Relaxed point defects in TaTi3N4 (Pm-3m)

Each is one defect in a periodic cell, named by the atoms that it adds and removes. Nearby atoms may have rearranged, and its site needn't be the most stable one. Unless it was free, the lattice is the bulk crystal's, which may come from another functional.

One interstitial H atom (HN32Ta8Ti24), relaxed in r2SCAN with the lattice free:
65
Lattice="8.5803 0.009 -0.0091 0.0091 8.5803 0.0091 8.5803 8.5984 8.5803" pbc="T T T"
N 2.106 2.2 2.087
Ti 4.5 2.209 2.078
N 6.475 2.164 2.124
Ti 8.487 2.167 2.121
N 4.303 4.304 2.13
Ti 6.461 4.322 2.14
N 8.599 4.297 2.133
Ti 2.148 4.399 2.13
N 2.151 6.412 2.133
Ti 4.316 6.435 2.137
Ti 8.573 6.435 2.14
N 6.442 6.453 2.132
Ti 2.106 8.386 2.087
N 4.284 8.612 2.128
Ti 6.46 8.579 2.137
N 8.591 8.592 2.13
H 2.709 10.186 2.691
Ta 4.297 4.313 4.278
N 6.439 4.311 4.273
Ta 8.583 4.312 4.274
N 10.729 4.313 4.276
Ti 10.736 6.444 4.288
N 4.293 6.455 4.275
Ti 6.431 6.464 4.272
N 8.584 6.456 4.273
Ta 4.302 8.593 4.284
N 6.44 8.602 4.275
Ta 8.583 8.599 4.278
N 10.727 8.621 4.256
N 4.284 10.748 4.265
Ti 6.46 10.739 4.297
N 8.591 10.747 4.285
Ti 10.686 10.799 4.482
N 6.438 6.457 6.42
Ti 8.585 6.466 6.411
N 10.731 6.462 6.414
Ti 12.871 6.473 6.403
Ti 6.431 8.604 6.412
N 8.584 8.603 6.421
Ti 10.736 8.588 6.433
N 12.873 8.611 6.413
N 6.442 10.745 6.424
Ti 8.573 10.737 6.442
Ti 12.896 10.748 6.433
Ti 6.439 12.89 6.42
N 8.593 12.892 6.432
Ti 10.748 12.911 6.442
N 12.881 12.901 6.421
N 10.732 10.753 6.456
Ti 15.041 10.746 8.545
Ti 10.729 10.756 8.468
Ta 8.583 8.602 8.565
N 10.729 8.601 8.563
Ta 12.877 8.608 8.555
N 15.02 8.612 8.556
N 8.599 10.744 8.58
N 12.884 10.756 8.563
Ta 8.597 12.887 8.579
N 10.74 12.886 8.58
Ta 12.882 12.901 8.565
N 15.031 12.901 8.565
N 8.593 15.034 8.574
Ti 10.748 15.024 8.555
N 12.881 15.045 8.566
Ti 15.019 15.055 8.567
